Relaxed surfaces of Zn3V2O8 (Cmce)

Miller indices refer to the conventional cell with roughly a = 6.2 Å, b = 11.8 Å, c = 8.4 Å. A slab's termination, or an adsorbate's site, needn't be the most stable one. Unless it was free, the lattice is the bulk crystal's, which may come from another functional.

A (010) slab with H added as an adsorbate (1 H, 32 O, 8 V and 12 Zn atoms, net moment 1 μB), relaxed in r2SCAN with the first 37 atoms held:
53
Lattice="6.0525 0 0 0 8.2431 0 0 0 26.1004" pbc="T T F"
O 0 2.291 5.945
O 3.026 1.735 6.133
Zn 0 0.59 6.662
O 1.583 7.887 7.101
O 4.47 7.887 7.101
V 0 3.378 7.247
O 1.362 4.372 7.156
O 4.691 4.372 7.156
V 3.026 0.698 7.317
Zn 1.518 6.096 7.842
Zn 4.535 6.096 7.842
O 0 2.332 8.73
O 3.026 1.617 8.817
O 3.026 6.114 9.071
O 0 6.31 9.058
Zn 1.505 2.072 10.033
Zn 4.547 2.072 10.033
O 1.65 4.141 10.422
O 4.402 4.141 10.422
V 3.026 5.129 10.493
V 0 7.24 10.505
O 1.372 8.23 10.457
O 4.681 8.23 10.457
O 3.026 2.025 11.7
O 0 2.098 11.706
Zn 3.026 0.003 11.782
Zn 0 4.125 11.818
O 0 6.147 11.901
O 3.026 6.219 11.894
V 0 1.007 13.108
V 3.026 3.119 13.095
O 1.654 4.109 13.144
O 4.398 4.109 13.144
O 1.376 0.02 13.178
O 4.677 0.02 13.178
Zn 1.521 6.194 13.567
Zn 4.531 6.194 13.567
O 6.051 1.982 14.529
O 3.026 2.202 14.556
O 0 5.816 14.806
O 3.026 6.479 14.861
Zn 1.49 2.034 15.785
Zn 4.56 2.03 15.785
V 6.046 4.968 16.334
V 3.026 7.539 16.328
O 1.648 0.275 16.453
O 4.407 0.271 16.455
O 1.409 3.812 16.497
O 4.633 3.808 16.498
Zn 3.022 4.719 16.832
O 3.022 6.431 17.6
H 6.025 6.912 17.682
O 6.04 5.948 17.797

A (010) slab with H added as an adsorbate (1 H, 32 O, 8 V and 12 Zn atoms, net moment 1 μB), relaxed in r2SCAN with the first 37 atoms held:
53
Lattice="6.0525 0 0 0 8.2431 0 0 0 26.1004" pbc="T T F"
O 0 2.291 5.945
O 3.026 1.735 6.133
Zn 0 0.59 6.662
O 1.583 7.887 7.101
O 4.47 7.887 7.101
V 0 3.378 7.247
O 1.362 4.372 7.156
O 4.691 4.372 7.156
V 3.026 0.698 7.317
Zn 1.518 6.096 7.842
Zn 4.535 6.096 7.842
O 0 2.332 8.73
O 3.026 1.617 8.817
O 3.026 6.114 9.071
O 0 6.31 9.058
Zn 1.505 2.072 10.033
Zn 4.547 2.072 10.033
O 1.65 4.141 10.422
O 4.402 4.141 10.422
V 3.026 5.129 10.493
V 0 7.24 10.505
O 1.372 8.23 10.457
O 4.681 8.23 10.457
O 3.026 2.025 11.7
O 0 2.098 11.706
Zn 3.026 0.003 11.782
Zn 0 4.125 11.818
O 0 6.147 11.901
O 3.026 6.219 11.894
V 0 1.007 13.108
V 3.026 3.119 13.095
O 1.654 4.109 13.144
O 4.398 4.109 13.144
O 1.376 0.02 13.178
O 4.677 0.02 13.178
Zn 1.521 6.194 13.567
Zn 4.531 6.194 13.567
O 0.002 1.982 14.536
O 3.027 2.18 14.538
O 6.049 5.768 14.793
O 3.018 6.489 14.849
Zn 4.545 1.923 15.769
Zn 1.516 2.037 15.776
V 0.091 4.799 16.255
V 2.916 7.498 16.334
O 1.552 0.252 16.374
O 4.288 0.231 16.535
O 4.685 3.707 16.474
O 1.53 3.768 16.612
Zn 3.196 4.685 17.023
O 2.72 6.385 17.602
O 5.695 5.812 17.661
H 0.085 6.672 17.717

A (010) slab (32 O, 8 V and 12 Zn atoms), relaxed in HSE06+D4 with the first 37 atoms held:
52
Lattice="6.0525 0 0 0 8.2431 0 0 0 26.1004" pbc="T T F"
O 0 2.291 5.945
O 3.026 1.735 6.133
Zn 0 0.59 6.662
O 1.583 7.887 7.101
O 4.47 7.887 7.101
V 0 3.378 7.247
O 1.362 4.372 7.156
O 4.691 4.372 7.156
V 3.026 0.698 7.317
Zn 1.518 6.096 7.842
Zn 4.535 6.096 7.842
O 0 2.332 8.73
O 3.026 1.617 8.817
O 3.026 6.114 9.071
O 0 6.31 9.058
Zn 1.505 2.072 10.033
Zn 4.547 2.072 10.033
O 1.65 4.141 10.422
O 4.402 4.141 10.422
V 3.026 5.129 10.493
V 0 7.24 10.505
O 1.372 8.23 10.457
O 4.681 8.23 10.457
O 3.026 2.025 11.7
O 0 2.098 11.706
Zn 3.026 0.003 11.782
Zn 0 4.125 11.818
O 0 6.147 11.901
O 3.026 6.219 11.894
V 0 1.007 13.108
V 3.026 3.119 13.095
O 1.654 4.109 13.144
O 4.398 4.109 13.144
O 1.376 0.02 13.178
O 4.677 0.02 13.178
Zn 1.521 6.194 13.567
Zn 4.531 6.194 13.567
O 0 1.982 14.509
O 3.026 2.198 14.523
O 0 5.731 14.785
O 3.026 6.461 14.872
Zn 1.508 1.976 15.742
Zn 4.545 1.976 15.742
V 0 4.819 16.268
V 3.026 7.505 16.338
O 1.677 0.246 16.424
O 4.376 0.246 16.424
O 1.435 3.773 16.477
O 4.617 3.773 16.477
Zn 3.026 4.711 16.917
O 0 5.843 17.44
O 3.026 6.425 17.624

A (010) slab with H added as an adsorbate (1 H, 32 O, 8 V and 12 Zn atoms, net moment 1 μB), relaxed in HSE06+D4 with the first 37 atoms held:
53
Lattice="6.0525 0 0 0 8.2431 0 0 0 26.1004" pbc="T T F"
O 0 2.291 5.945
O 3.026 1.735 6.133
Zn 0 0.59 6.662
O 1.583 7.887 7.101
O 4.47 7.887 7.101
V 0 3.378 7.247
O 1.362 4.372 7.156
O 4.691 4.372 7.156
V 3.026 0.698 7.317
Zn 1.518 6.096 7.842
Zn 4.535 6.096 7.842
O 0 2.332 8.73
O 3.026 1.617 8.817
O 3.026 6.114 9.071
O 0 6.31 9.058
Zn 1.505 2.072 10.033
Zn 4.547 2.072 10.033
O 1.65 4.141 10.422
O 4.402 4.141 10.422
V 3.026 5.129 10.493
V 0 7.24 10.505
O 1.372 8.23 10.457
O 4.681 8.23 10.457
O 3.026 2.025 11.7
O 0 2.098 11.706
Zn 3.026 0.003 11.782
Zn 0 4.125 11.818
O 0 6.147 11.901
O 3.026 6.219 11.894
V 0 1.007 13.108
V 3.026 3.119 13.095
O 1.654 4.109 13.144
O 4.398 4.109 13.144
O 1.376 0.02 13.178
O 4.677 0.02 13.178
Zn 1.521 6.194 13.567
Zn 4.531 6.194 13.567
O 0 1.973 14.51
O 3.028 2.206 14.531
O 0 5.793 14.804
O 3.026 6.486 14.864
Zn 1.495 2.024 15.762
Zn 4.559 2.023 15.764
V 6.05 4.935 16.313
V 3.025 7.535 16.316
O 1.66 0.263 16.431
O 4.391 0.263 16.434
O 1.416 3.802 16.48
O 4.633 3.802 16.482
Zn 3.024 4.707 16.855
O 3.025 6.441 17.58
H 6.042 6.862 17.683
O 6.05 5.9 17.774
